Relaxed structures: Fm-3m Rh(111) on R-3 ZnPdF6(01-12)

4 cells of Rh(111) on 1 of ZnPdF6(01-12), with [1-21] along [2-1-10]; the film is strained by +4.7% and −0.4% in the plane and −1.0% along its normal. The learned potential PET-MAD placed the film on the substrate, for up to three pairs of terminations. DFT then relaxed up to 6 Å on each side of the interface, with the rest of the substrate held and the rest of the film rigid, and the same atoms of each slab alone.

The interface (F36Pd6Rh24Zn6), relaxed in r2SCAN+rVV10:
72
Lattice="4.8644 0 0 0 5.3466 0 0 0 48" pbc="T T F"
F 0.698 2.516 7.293
F 3.981 0.674 8.436
F 3.308 3.334 8.448
Pd 4.851 2.309 8.997
Zn 2.501 4.956 9.19
F 1.531 1.282 9.522
F 0.833 3.961 9.534
F 4.111 2.07 10.81
F 3.252 4.756 10.982
F 0.893 0.148 12.096
F 1.63 2.868 12.122
Zn 4.852 1.846 12.66
Pd 2.436 4.516 12.703
F 3.228 0.827 13.252
F 3.995 3.555 13.268
F 1.665 4.279 14.441
F 0.767 1.618 14.533
F 3.301 2.342 15.706
F 4.069 5.07 15.722
Pd 0 1.382 16.279
Zn 2.432 4.055 16.279
F 0.796 3.04 16.837
F 1.563 0.421 16.852
F 4.097 1.145 18.026
F 3.2 3.83 18.117
F 1.636 1.936 19.306
F 0.869 4.555 19.29
Zn 0 0.921 19.864
Pd 2.432 3.594 19.864
F 3.995 2.634 20.437
F 3.228 5.253 20.421
F 1.665 3.358 21.61
F 0.767 0.697 21.702
F 3.301 1.421 22.875
F 4.069 4.149 22.891
Pd 4.86 0.466 23.436
Zn 2.45 3.143 23.46
F 0.809 2.114 23.947
F 1.609 4.901 23.961
F 4.03 0.388 25.218
F 2.983 2.905 25.432
F 0.545 3.641 25.876
Pd 1.535 2.218 26.713
Zn 3.835 4.459 26.672
F 2.628 0.894 27.77
F 0.06 2.156 28.025
F 2.73 3.727 28.086
F 0.249 4.961 28.079
Rh 2.654 0.979 29.963
Rh 0.235 2.288 30.042
Rh 2.675 3.653 30.08
Rh 0.236 4.97 30.062
Rh 1.07 0.958 32.127
Rh 3.491 2.296 32.128
Rh 1.068 3.631 32.131
Rh 3.497 4.983 32.129
Rh 4.347 0.967 34.295
Rh 1.91 2.301 34.297
Rh 4.333 3.639 34.291
Rh 1.907 4.978 34.297
Rh 2.747 0.967 36.469
Rh 0.315 2.304 36.469
Rh 2.747 3.64 36.469
Rh 0.315 4.977 36.469
Rh 1.154 0.963 38.611
Rh 3.586 2.3 38.611
Rh 1.154 3.636 38.611
Rh 3.586 4.973 38.611
Rh 4.421 0.963 40.714
Rh 1.989 2.299 40.714
Rh 4.421 3.636 40.714
Rh 1.989 4.973 40.714

The strained slab of Fm-3m Rh(111) alone (Rh24), relaxed in r2SCAN+rVV10:
24
Lattice="4.8644 0 0 0 5.3466 0 0 0 24" pbc="T T F"
Rh 2.638 0.965 6.666
Rh 0.206 2.302 6.666
Rh 2.638 3.639 6.666
Rh 0.208 4.975 6.666
Rh 1.046 0.968 8.769
Rh 3.48 2.306 8.768
Rh 1.048 3.641 8.769
Rh 3.481 4.979 8.769
Rh 4.315 0.971 10.909
Rh 1.886 2.306 10.908
Rh 4.319 3.643 10.909
Rh 1.884 4.979 10.909
Rh 2.713 0.972 13.09
Rh 0.281 2.308 13.09
Rh 2.713 3.645 13.09
Rh 0.281 4.981 13.09
Rh 1.12 0.968 15.232
Rh 3.552 2.304 15.232
Rh 1.12 3.641 15.232
Rh 3.552 4.978 15.232
Rh 4.387 0.967 17.334
Rh 1.955 2.304 17.334
Rh 4.387 3.641 17.334
Rh 1.955 4.977 17.334
